Relaxed structures: amorphous SiO2/HfO2 with an oxide layer of 50% Ac and 50% Ce

Each slab has the added oxide between SiO2 below and HfO2 above. Learned potentials melted, quenched and relaxed it. DFT then relaxed only its middle, for up to 12 steps.

A slab (Ac4Ce4Hf24O110Si24), relaxed in r2SCAN:
166
Lattice="10.5 0 0 0 10.5 0 0 0 30" pbc="T T F"
O 6.755 5.609 5.47
O 3.919 6.022 5.46
O 9.316 6.219 5.477
O 10.026 8.776 5.476
O 8.464 3.611 5.644
O 1.366 6.71 5.642
O 8.96 0.891 5.859
Si 8.218 5.173 6.043
Si 10.4 7.28 6.044
Si 5.292 5.45 6.143
O 2.693 2.35 6.157
O 5.055 3.831 6.211
O 0.951 0.298 6.324
Si 9.948 10.167 6.327
Si 2.692 6.386 6.494
Si 8.991 2.382 6.563
Si 4.161 2.634 6.828
O 0.071 2.704 6.836
O 4.995 1.237 6.851
Si 1.38 1.749 6.922
O 3.12 7.67 7.388
O 5.401 6.365 7.51
O 5.299 9.043 7.462
O 2.547 5.173 7.587
O 8.339 5.241 7.662
O 10.437 7.407 7.675
O 9.418 9.768 7.825
O 8.08 2.36 7.917
Si 5.199 0.071 7.977
Si 4.609 7.704 8.045
O 3.86 3.095 8.351
O 1.715 1.569 8.486
O 6.625 0.3 8.685
Si 9.597 8.398 8.675
Si 3.162 4.442 8.915
O 8.208 7.57 8.944
O 3.906 0.121 8.956
Si 8.342 5.941 9.103
Si 7.474 1.596 9.206
Si 2.53 0.633 9.602
O 4.944 7.569 9.634
O 9.726 5.512 9.848
O 1.806 4.434 9.866
O 4.286 5.102 9.879
O 6.964 5.561 9.892
O 8.698 1.017 10.116
O 6.667 2.669 10.105
O 10.152 8.659 10.126
O 1.92 9.704 10.119
Si 5.465 6.177 10.304
Si 0.718 5.477 10.504
O 1.475 6.932 10.551
Si 1.09 8.519 10.847
O 2.816 1.569 10.875
Si 8.908 1.373 11.672
O 9.245 2.978 11.791
O 5.592 6.011 11.889
Ce 6.665 3.745 12.01
O 0.486 5.003 12.056
O 10.102 0.528 12.294
O 3.618 7.775 12.34
Si 3.367 1.649 12.413
O 5.024 1.664 12.367
O 0.822 8.725 12.42
O 7.494 1.252 12.465
Si 9.803 4.133 12.851
O 2.765 2.962 13.102
O 8.428 4.991 13.077
Ac 3.272 5.445 13.068
O 8.687 8.859 13.057
Si 10.086 9.599 13.12
O 2.935 0.31 13.256
Si 6.131 0.812 13.326
O 5.725 9.751 13.277
O 5.554 4.144 13.585
Hf 3.848 9.016 13.691
Ac 7.313 7.241 14.121
O 10.412 3.553 14.199
O 0.113 9.985 14.6
O 6.276 1.48 14.744
O 2.582 7.714 14.861
Ce 1.632 1.569 15.165
O 4.993 7.989 15.202
O 9.484 7.118 15.268
O 3.966 5.543 15.395
O 3.464 1.846 15.664
Si 3.784 7.082 15.868
Ac 5.34 3.349 15.974
Ce 0.588 8.206 15.968
Ac 9.622 4.646 16.32
O 7.189 6.123 16.43
O 1.815 10.011 16.616
O 1.133 2.884 16.721
O 1.068 6.2 16.658
O 7.659 3.236 16.931
O 3.389 7.291 17.421
Hf 6.967 6.343 18.327
O 3.091 4.534 18.393
O 8.405 1.112 18.524
O 3.136 1.273 18.463
O 5.856 1.33 18.504
O 5.779 4.551 18.455
Hf 1.911 6.212 18.466
O 5.837 8.111 18.455
O 0.888 8.221 18.499
O 0.584 1.129 18.613
O 0.525 4.573 18.564
Hf 1.913 10.124 18.589
Hf 1.868 2.879 18.693
O 8.498 7.776 18.747
Ce 7.194 9.882 18.713
Hf 7.255 2.918 18.825
O 8.347 4.985 18.962
O 3.482 9.688 19.829
Hf 4.513 1.21 19.999
Hf 4.48 4.625 20.018
Hf 10.007 8.239 20.031
Hf 9.762 1.106 20.09
O 3.338 6.493 20.053
Hf 4.628 8.044 20.087
Hf 9.863 4.512 20.153
O 8.671 2.843 20.316
O 3.375 2.916 20.294
O 8.712 9.843 20.303
O 0.399 6.387 20.445
O 0.69 2.886 20.507
O 5.89 2.928 20.533
O 5.939 6.361 20.481
O 0.731 9.896 20.501
O 5.913 9.906 20.515
O 4.756 1.139 22.18
O 10.007 1.144 22.178
O 4.76 4.639 22.18
O 10.01 4.645 22.179
O 4.762 8.145 22.183
O 10.014 8.137 22.181
O 2.031 1.138 22.374
O 7.281 1.14 22.377
O 2.035 4.639 22.376
O 7.285 4.64 22.375
O 2.04 8.139 22.374
O 7.287 8.138 22.376
Hf 0.917 2.889 22.661
Hf 6.167 2.89 22.664
Hf 0.919 6.39 22.664
Hf 6.171 6.389 22.665
Hf 0.92 9.887 22.661
Hf 6.168 9.888 22.665
Hf 3.503 1.138 23.763
Hf 8.752 1.14 23.762
Hf 3.503 4.637 23.764
Hf 8.755 4.64 23.764
Hf 3.506 8.138 23.766
Hf 8.757 8.138 23.764
O 4.794 2.889 24.133
O 10.044 2.892 24.13
O 4.797 6.387 24.134
O 10.048 6.389 24.136
O 4.797 9.89 24.138
O 10.046 9.891 24.129
O 2.354 2.887 24.19
O 7.604 2.891 24.191
O 2.356 6.389 24.194
O 7.607 6.389 24.193
O 2.355 9.887 24.19
O 7.606 9.888 24.191

A slab (Ac4Ce4Hf24O110Si24), relaxed in r2SCAN:
166
Lattice="10.5 0 0 0 10.5 0 0 0 30" pbc="T T F"
O 10.116 6.56 5.444
O 10.09 9.16 5.375
O 9.346 1.275 5.459
O 9.196 4.045 5.59
O 2.081 8.043 5.684
Si 0.441 7.893 5.956
O 7.469 5.895 6.125
Si 9.087 5.543 6.235
O 7.614 9.796 6.247
Si 9.2 10.285 6.15
O 4.703 9.292 6.274
O 5.853 1.203 6.441
Si 9.341 2.633 6.379
O 4.55 5.86 6.431
Si 3.198 8.731 6.756
Si 6.062 10.117 6.786
O 5.995 3.833 6.902
Si 6.083 5.442 6.898
O 0.166 2.857 7.281
Si 6.465 2.39 7.384
O 8.076 2.392 7.359
O 2.293 9.936 7.35
Si 3.392 6.002 7.632
O 0.282 7.858 7.597
O 10.027 10.475 7.556
O 1.754 5.787 7.699
O 9.614 5.577 7.812
O 3.493 7.612 7.909
Si 1.002 10.329 8.25
O 6.267 6.156 8.341
Si 0.398 6.431 8.408
O 6.15 9.936 8.402
O 3.85 4.76 8.602
O 1.461 1.271 8.831
Si 0.568 2.601 8.823
O 6.029 2.026 8.901
O 1.476 3.831 9.41
Si 6.277 0.55 9.598
O 0.898 9.495 9.682
O 9.846 2.399 9.814
Si 2.983 4.154 9.847
Si 6.506 6.085 9.921
O 0.118 6.679 9.975
O 7.839 6.952 10.301
O 7.586 0.243 10.432
O 3.642 2.783 10.354
O 5.009 0.434 10.603
O 6.704 4.633 10.645
O 5.261 6.886 10.671
O 2.998 5.417 10.897
O 2.882 8.155 10.857
Si 9.336 6.559 11.006
Si 1.839 9.416 11.036
O 2.549 0.389 11.129
Si 3.823 1.374 11.123
O 9.209 4.974 11.341
Si 3.711 6.825 11.27
Ac 9.467 0.946 11.527
Si 7.787 4.401 11.892
O 9.271 7.466 12.299
O 0.959 9.381 12.373
O 4.124 1.83 12.649
O 8.017 2.965 12.587
O 3.951 6.895 12.85
Ac 6.915 7.847 12.857
O 7.274 5.359 13.146
O 8.169 9.871 13.372
O 1.787 2.335 13.934
Si 3.245 1.647 13.976
O 9.99 1.04 14.31
O 3.258 0.092 14.473
Si 4.021 6.661 14.472
Si 8.58 0.237 14.62
O 4.081 5.032 14.721
Ac 1.168 9.198 14.803
O 5.364 7.434 14.853
Ac 7.693 3.814 15.007
O 7.473 1.335 15.076
O 2.535 7.051 15.079
O 4.112 2.396 15.175
Hf 0.532 2.342 15.537
O 10.433 4.34 15.492
Si 4.089 3.891 15.865
O 8.871 9.913 16.024
O 10.29 7.399 16.318
O 1.662 1.054 16.421
Ce 1.113 5.814 16.499
O 5.557 3.97 16.577
O 2.676 3.93 16.732
Ce 3.782 0.369 16.766
O 9.243 2.362 16.814
O 2.698 9.067 16.985
Hf 7.786 0.839 17.116
O 5.879 1.161 17.173
Ce 9.553 8.307 18.414
O 1.104 7.055 18.501
O 3.844 1.892 18.563
O 0.663 4.538 18.625
O 7.573 7.225 18.605
O 7.624 9.842 18.592
O 7.873 4.48 18.662
O 7.835 1.919 18.831
O 0.706 2.011 18.803
Ce 5.87 3.195 18.757
O 4.315 7.289 18.774
O 0.729 9.664 18.799
O 4.36 9.806 18.824
O 4.069 4.492 18.919
Hf 2.573 8.473 18.992
Hf 9.502 3.149 19.068
Hf 2.369 3.216 19.08
Hf 5.996 8.386 19.2
Hf 7.765 5.801 20.208
O 9.552 6.939 20.18
Hf 0.673 0.566 20.304
Hf 4.138 0.662 20.343
Hf 0.785 5.859 20.271
Hf 4.25 5.887 20.33
Hf 7.757 0.53 20.377
O 5.887 1.671 20.41
O 2.436 1.768 20.607
O 9.474 1.753 20.597
O 2.497 6.994 20.553
O 6.035 6.98 20.616
O 2.345 4.433 20.746
O 6.029 4.486 20.68
O 9.503 4.45 20.72
O 2.505 9.708 20.699
O 9.403 9.726 20.704
O 6.076 9.652 20.782
O 0.721 0.338 22.415
O 4.233 0.333 22.42
O 7.733 0.338 22.417
O 0.716 5.586 22.412
O 4.232 5.583 22.414
O 7.72 5.588 22.415
O 0.722 3.062 22.606
O 4.224 3.057 22.604
O 7.722 3.061 22.608
O 0.727 8.312 22.602
O 4.229 8.31 22.607
O 7.728 8.311 22.612
Hf 2.473 4.176 22.893
Hf 5.973 4.18 22.898
Hf 9.471 4.181 22.896
Hf 2.478 9.428 22.899
Hf 5.98 9.428 22.901
Hf 9.477 9.432 22.899
Hf 0.722 1.595 23.997
Hf 4.225 1.595 23.999
Hf 7.725 1.595 23.998
Hf 0.724 6.846 23.992
Hf 4.227 6.842 23.996
Hf 7.726 6.843 24
O 2.475 0.304 24.366
O 5.981 0.305 24.37
O 9.478 0.304 24.373
O 2.474 2.744 24.424
O 5.971 2.746 24.427
O 9.472 2.747 24.425
O 2.474 5.553 24.358
O 5.975 5.553 24.372
O 9.471 5.554 24.368
O 2.475 7.993 24.424
O 5.975 7.995 24.429
O 9.48 7.996 24.425

A slab (Ac4Ce4Hf24O110Si24), relaxed in r2SCAN:
166
Lattice="10.5 0 0 0 10.5 0 0 0 30" pbc="T T F"
O 8.869 8.301 5.438
O 10.175 5.834 5.559
O 0.759 0.532 5.696
O 0.396 3.266 5.741
O 6.502 7.397 5.685
O 6.655 10.052 5.688
O 6.299 2.237 5.824
O 8.28 4 5.839
O 0.887 8.255 6
Si 10.03 7.358 6.126
Si 7.415 8.677 6.082
Si 9.808 4.388 6.234
O 5.803 4.938 6.237
Si 6.811 3.659 6.431
Si 0.844 1.93 6.546
Si 6.358 0.833 6.669
Si 0.954 9.727 6.681
Si 6.037 6.415 6.88
O 2.39 1.992 7.109
O 2.43 9.941 7.349
O 4.859 0.7 7.385
O 4.779 7.23 7.522
O 7.738 0.859 7.568
O 10.222 1.77 7.746
O 9.678 7.114 7.689
O 7.6 8.695 7.725
O 10.159 9.803 7.703
Si 3.263 0.778 7.82
O 9.866 4.404 7.849
O 6.827 3.411 8.028
O 7.197 6.24 8.039
Si 9.21 0.554 8.215
Si 8.287 7.394 8.457
O 2.878 5.903 8.59
O 4.265 3.652 8.847
Si 3.914 7.117 8.865
Si 10.454 3.324 9.094
O 1.522 3.772 9.092
O 3.168 0.978 9.39
Si 5.883 3.453 9.392
Si 2.938 4.471 9.379
O 3.129 8.448 9.362
O 8.685 0.099 9.71
O 0.526 1.608 9.926
O 4.98 6.884 10.047
O 8.557 7.859 9.985
O 9.346 3.458 10.212
O 6.219 2.191 10.307
O 6.33 4.735 10.373
Si 1.948 1.107 10.455
O 6.409 9.154 10.559
Si 8.053 9.319 10.558
Si 2.695 8.717 10.906
O 3.009 4.776 10.988
Si 5.496 7.946 11.136
O 1.908 10.101 11.117
O 1.662 7.552 11.321
O 2.512 2.112 11.571
Ac 8.153 2.005 11.675
O 4.127 8.593 11.8
Si 6.419 5.237 11.912
O 8.473 9.692 12.046
O 6.393 6.937 12.095
Si 3.392 4.864 12.543
O 5.012 4.785 12.662
O 7.599 4.587 12.773
Si 1.358 7.018 12.831
O 0.052 6.102 12.965
Si 2.173 2.199 13.151
O 2.762 6.224 13.195
O 0.579 2.21 13.478
O 2.919 3.64 13.518
Ac 8.915 8.052 13.82
O 1.089 8.334 13.754
O 2.85 0.942 13.916
O 7.628 1.934 14.171
Ac 9.816 4.2 14.427
Ce 1.187 10.351 14.883
Ce 5.317 3.808 15.163
O 4.561 5.612 15.179
Ac 4.656 7.99 15.2
O 9.486 10.12 15.213
O 7.034 7.613 15.282
O 9.408 6.309 15.652
Hf 7.931 1.093 15.894
O 1.07 3.894 16.127
O 2.607 9.111 16.13
O 1.517 1.248 16.434
O 9.531 2.328 16.409
O 6.803 4.963 16.417
O 6.618 10.121 16.422
O 6.654 2.459 16.74
Hf 7.884 6.594 16.743
Si 0.611 2.516 16.794
O 4.277 3.47 16.986
O 4.897 8.21 17.578
Hf 6.379 3.875 18.185
O 8.165 8.055 18.223
Ce 2.773 9.268 18.267
Hf 6.312 9.491 18.267
O 0.706 2.71 18.429
O 0.863 7.988 18.483
O 4.626 0.106 18.618
O 8.236 0.136 18.572
Ce 3.007 4.121 18.559
O 8.172 5.426 18.59
O 4.817 5.458 18.6
O 0.885 0.023 18.682
O 0.955 5.264 18.802
Hf 9.808 9.232 18.987
O 7.958 2.97 19.107
Hf 9.757 4.074 19.233
O 5.192 2.93 19.462
O 2.997 7.78 19.901
O 2.744 2.512 20.017
O 6.28 7.964 19.982
Hf 1.142 6.73 20.122
Hf 4.469 1.288 20.229
Hf 8.194 1.332 20.218
Hf 1.085 1.372 20.169
Hf 4.705 6.633 20.195
Hf 7.96 6.761 20.192
O 9.74 7.854 20.426
O 6.383 0.406 20.612
O 9.932 2.586 20.572
O 2.89 5.385 20.629
O 9.795 0.034 20.663
O 2.766 0.085 20.657
O 9.761 5.368 20.721
O 6.414 5.456 20.724
O 1.084 1.296 22.32
O 4.588 1.291 22.319
O 8.092 1.295 22.323
O 1.088 6.547 22.332
O 4.59 6.542 22.328
O 8.095 6.544 22.327
O 1.091 4.019 22.527
O 4.588 4.015 22.517
O 8.093 4.018 22.522
O 1.092 9.266 22.519
O 4.593 9.264 22.514
O 8.096 9.267 22.517
Hf 2.841 5.133 22.815
Hf 6.34 5.132 22.808
Hf 9.842 5.136 22.816
Hf 2.842 10.381 22.799
Hf 6.344 10.382 22.802
Hf 9.843 10.386 22.805
Hf 1.089 2.544 23.91
Hf 4.588 2.544 23.905
Hf 8.09 2.546 23.909
Hf 1.093 7.8 23.914
Hf 4.594 7.798 23.909
Hf 8.095 7.798 23.91
O 2.838 1.251 24.27
O 6.339 1.251 24.275
O 9.84 1.253 24.28
O 2.842 3.692 24.342
O 6.337 3.693 24.332
O 9.839 3.695 24.342
O 2.842 6.505 24.286
O 6.345 6.502 24.28
O 9.842 6.506 24.29
O 2.845 8.947 24.333
O 6.344 8.944 24.331
O 9.844 8.949 24.337

A slab (Ac4Ce4Hf24O110Si24), relaxed in r2SCAN:
166
Lattice="10.5 0 0 0 10.5 0 0 0 30" pbc="T T F"
O 4.819 0.511 5.453
O 2.461 5.691 5.616
O 5.513 8.206 5.605
O 1.726 8.403 5.72
O 7.354 10.024 5.721
O 10.147 10.12 5.693
O 2.208 0.648 5.781
O 3.628 3.132 5.807
O 5.112 5.533 5.793
O 7.657 6.452 5.758
O 10.402 6.494 5.987
Si 5.764 9.775 6.048
Si 3.611 1.467 6.129
Si 3.704 4.766 6.219
Si 6.106 6.777 6.197
Si 1.202 9.896 6.199
Si 1.471 6.856 6.254
Si 8.765 9.824 6.537
Si 8.962 6.721 6.729
O 8.879 8.307 7.133
O 8.666 0.412 7.727
O 3.866 1.414 7.73
O 5.441 9.821 7.655
O 3.632 4.993 7.84
O 6.324 6.992 7.802
O 1.096 9.805 7.804
O 8.414 3.063 7.875
O 1.766 6.825 7.863
O 8.94 5.704 8.008
Si 5.03 0.634 8.547
Si 7.987 1.631 8.524
O 6.371 1.542 8.597
Si 3.048 6.274 8.685
Si 8.961 4.293 8.805
O 4.09 7.516 8.883
O 0.539 1.274 9.137
O 0.04 3.918 9.165
Si 5.668 7.464 9.189
Si 0.844 10.188 9.348
Si 0.853 2.659 9.92
O 6.525 8.619 9.94
O 2.4 2.94 10.023
O 7.889 4.378 10.011
O 10.367 9.126 9.979
O 4.6 0.316 10.056
O 8.456 1.508 10.095
O 2.64 5.844 10.167
O 2.181 10.054 10.312
O 5.455 6.425 10.466
Ac 4.328 4.008 10.677
Si 3.554 10.129 11.101
Ac 0.44 7.114 11.22
O 0.141 2.373 11.37
O 3.93 8.565 11.516
Si 6.952 8.937 11.506
Si 9.124 1.815 11.559
Si 8.095 4.531 11.651
O 8.526 8.622 11.75
O 9.246 5.598 11.846
Si 4.811 7.212 11.8
O 6.458 10.283 12.132
O 6.61 4.822 12.242
O 8.33 3.029 12.253
O 3.448 0.51 12.482
O 6.191 7.77 12.494
O 9.132 0.578 12.606
O 3.721 3.26 12.713
O 4.277 6.11 12.805
Si 9.224 9.501 12.945
O 0.277 9.085 13.053
Si 3.538 1.882 13.433
O 1.52 6.581 13.359
Hf 6.161 5.589 14.043
O 4.924 1.66 14.326
O 8.448 9.032 14.313
O 2.265 1.829 14.436
Ac 5.793 9.725 14.534
O 7.77 6.47 14.678
Ce 1.373 10.086 14.77
Ce 2.702 6.502 14.86
O 3.328 9.056 14.892
O 6.186 3.92 15.182
O 4.85 6.342 15.328
Si 5.79 2.387 15.528
Si 8.162 7.831 15.499
O 10.121 0.452 15.653
O 7.008 1.386 15.881
O 2.821 4.457 16.003
O 6.884 8.422 16.233
O 1.567 8.153 16.308
Hf 2.14 2.635 16.463
O 9.425 7.611 16.468
O 2.205 0.552 16.653
O 4.886 10.325 16.68
O 4.796 2.491 16.846
O 0.253 3.141 16.994
Hf 3.225 9.26 17.119
Ce 9.142 1.385 17.201
Ac 4.903 5.012 17.471
O 4.157 7.495 17.715
Hf 5.615 0.937 18.185
Ce 0.206 7.774 18.166
O 7.328 2.2 18.399
O 2.32 3.01 18.475
O 1.609 5.998 18.608
O 1.754 9.258 18.615
O 6.611 6.434 18.728
O 9.411 10.432 18.728
O 6.794 9.794 18.77
Hf 0.505 4.169 18.863
O 9.461 5.464 19
Hf 5.559 8.16 19.03
O 4.238 9.957 19.004
O 9.793 2.737 19.595
O 4.811 1.991 19.661
O 4.056 4.74 19.848
O 9.281 7.949 19.886
Hf 8.024 6.284 20.133
Hf 7.968 2.713 20.247
Hf 8.22 9.681 20.181
Hf 3.187 2.813 20.276
Hf 2.797 6.229 20.284
Hf 2.75 9.587 20.311
O 4.126 7.805 20.399
O 2.123 0.989 20.721
O 1.585 4.4 20.722
O 7.192 4.478 20.741
O 7.296 0.931 20.832
O 1.599 7.918 20.811
O 6.908 8.05 20.751
O 2.962 2.705 22.403
O 8.214 2.705 22.421
O 2.957 6.204 22.402
O 8.209 6.209 22.42
O 2.963 9.718 22.404
O 8.218 9.715 22.421
O 0.432 2.705 22.607
O 5.688 2.708 22.613
O 0.429 6.204 22.603
O 5.684 6.209 22.607
O 0.435 9.707 22.609
O 5.689 9.71 22.612
Hf 1.549 0.957 22.889
Hf 6.803 0.958 22.906
Hf 1.545 4.455 22.887
Hf 6.799 4.458 22.903
Hf 1.544 7.956 22.885
Hf 6.799 7.958 22.904
Hf 4.209 2.707 23.994
Hf 9.466 2.703 24.003
Hf 4.207 6.207 23.991
Hf 9.463 6.203 24.003
Hf 4.211 9.71 23.992
Hf 9.468 9.705 24.004
O 0.115 0.954 24.424
O 2.918 0.962 24.364
O 5.358 0.957 24.426
O 8.172 0.958 24.382
O 0.111 4.454 24.421
O 2.914 4.458 24.36
O 5.354 4.46 24.421
O 8.168 4.457 24.377
O 0.111 7.952 24.419
O 2.915 7.959 24.354
O 5.354 7.958 24.422
O 8.169 7.958 24.377

A slab (Ac4Ce4Hf24O110Si24), relaxed in r2SCAN:
166
Lattice="10.5 0 0 0 10.5 0 0 0 30" pbc="T T F"
O 3.032 5.545 5.441
O 3.666 2.724 5.517
O 1.016 7.548 5.475
O 8.821 7.913 5.742
O 10.329 9.98 5.666
O 4.324 0.111 5.902
O 6.169 8.656 5.865
O 1.853 0.997 6.048
O 6.963 6.157 6.105
Si 2.386 6.914 6.122
O 3.54 8.05 6.103
Si 10.304 8.427 6.144
O 9.912 2.078 6.162
Si 3.625 4.202 6.207
Si 3.38 1.358 6.369
Si 7.364 7.682 6.409
Si 4.714 9.126 6.447
Si 0.332 0.782 6.484
O 7.902 3.769 6.594
O 5.187 4.408 6.574
O 10.488 4.592 6.886
Si 9.413 3.357 7.029
Si 6.7 4.818 6.951
O 2.556 3.998 7.43
O 1.871 6.428 7.606
Si 1.29 4.928 7.842
O 10.494 8.426 7.774
O 3.558 1.579 7.976
O 7.48 7.823 8.008
O 4.841 9.188 8.048
O 0.295 0.471 8.088
O 9.469 2.91 8.59
O 6.757 5.049 8.563
Si 10.331 9.633 8.863
O 4.723 3.605 9.19
O 4.817 6.516 9.246
O 8.68 9.79 9.234
Si 4.977 8.17 9.342
Si 3.899 2.215 9.411
O 0.704 4.732 9.362
Si 5.497 5.014 9.544
Si 7.899 8.343 9.462
Si 10.03 3.693 9.93
O 6.383 8.581 10.146
O 8.808 7.292 10.196
O 3.733 8.612 10.277
O 0.431 9.415 10.331
O 2.62 2.313 10.388
O 8.765 4.487 10.64
O 4.796 1.56 10.669
O 0.001 2.648 10.997
O 6.148 5.01 11.032
O 2.548 6.555 11.58
Ac 9.466 0.744 11.667
Si 7.585 4.691 11.719
Si 3.383 7.979 11.715
Si 3.675 2.274 11.763
Ac 10.328 7.443 11.923
O 3.506 3.932 11.99
O 8.47 9.004 12.347
Si 2.639 5.18 12.525
O 2.391 9.033 12.459
O 4.679 7.758 12.596
O 7.356 3.443 12.741
O 8.063 5.911 12.684
O 2.804 1.249 12.814
Ce 6.504 9.221 12.833
O 7.269 0.912 12.887
O 1.101 4.734 12.863
O 4.926 2.246 13.075
Si 2.005 10.382 13.295
O 0.43 10.438 13.364
Si 6.538 2.237 13.45
O 3.139 5.534 14.017
Si 7.892 6.393 14.253
O 6.782 7.552 14.278
O 5.178 10.036 14.321
O 9.431 6.939 14.468
Hf 1.528 4.053 14.771
O 2.629 10.324 14.822
Hf 4.242 1.247 14.862
O 1.249 7.884 14.873
O 6.28 2.151 15.08
O 0.09 2.867 15.122
Ac 4.161 7.485 15.132
O 7.608 5.248 15.32
O 2.934 2.773 15.641
Si 0.146 6.93 15.574
O 0.678 5.447 15.919
O 4.695 5.49 16.286
Ce 1.169 9.642 16.435
O 4.445 1.028 16.883
O 10.178 7.759 16.902
Hf 6.425 5.514 16.953
O 6.626 7.468 17.051
O 2.779 8.313 17.052
O 1.266 1.086 17.327
Ac 9.932 3.055 17.35
Ce 6.39 1.974 17.598
Hf 2.928 2.264 17.767
O 7.501 3.898 17.818
O 8.267 1.244 18.013
O 1.613 3.692 18.328
O 4.623 3.285 18.444
O 8.285 9.142 18.59
O 9.934 5.52 18.66
O 1.038 9.218 18.66
O 4.719 8.773 18.9
Hf 9.911 7.678 18.978
Hf 2.8 7.889 19.006
Hf 6.628 7.919 18.975
O 6.072 5.905 19.097
O 3.352 6.026 19.339
O 3.006 0.969 19.493
O 6.253 0.958 19.59
O 1.104 6.962 19.841
Hf 8.293 0.103 19.929
O 10.032 1.173 19.933
Ce 8.188 4.852 19.942
O 8.24 6.999 19.903
Hf 4.64 4.604 19.994
Hf 1.252 4.927 19.955
Hf 1.116 0.08 20.165
Hf 4.681 10.345 20.17
O 10.094 3.918 20.629
O 2.887 9.157 20.646
O 9.949 9.178 20.609
O 2.892 3.835 20.675
O 6.412 3.778 20.658
O 6.51 9.204 20.651
O 1.2 5.104 22.266
O 4.71 5.103 22.262
O 8.206 5.103 22.265
O 1.204 10.357 22.265
O 4.711 10.358 22.26
O 8.214 10.353 22.269
O 4.713 7.833 22.445
O 1.204 2.579 22.454
O 4.707 2.582 22.455
O 8.205 2.575 22.454
O 1.209 7.832 22.457
O 8.215 7.828 22.457
Hf 2.955 3.7 22.747
Hf 6.459 3.7 22.749
Hf 9.954 3.698 22.747
Hf 2.962 8.951 22.743
Hf 6.465 8.951 22.744
Hf 9.961 8.951 22.755
Hf 1.207 1.115 23.846
Hf 4.709 1.116 23.844
Hf 8.207 1.114 23.85
Hf 1.206 6.365 23.846
Hf 4.708 6.368 23.839
Hf 8.208 6.363 23.847
O 2.956 5.079 24.211
O 6.459 5.078 24.218
O 9.956 5.074 24.218
O 2.963 10.327 24.211
O 6.459 10.328 24.213
O 9.962 10.326 24.226
O 2.956 2.268 24.274
O 6.456 2.269 24.279
O 9.955 2.267 24.275
O 2.962 7.518 24.268
O 6.456 7.519 24.269
O 9.958 7.516 24.282
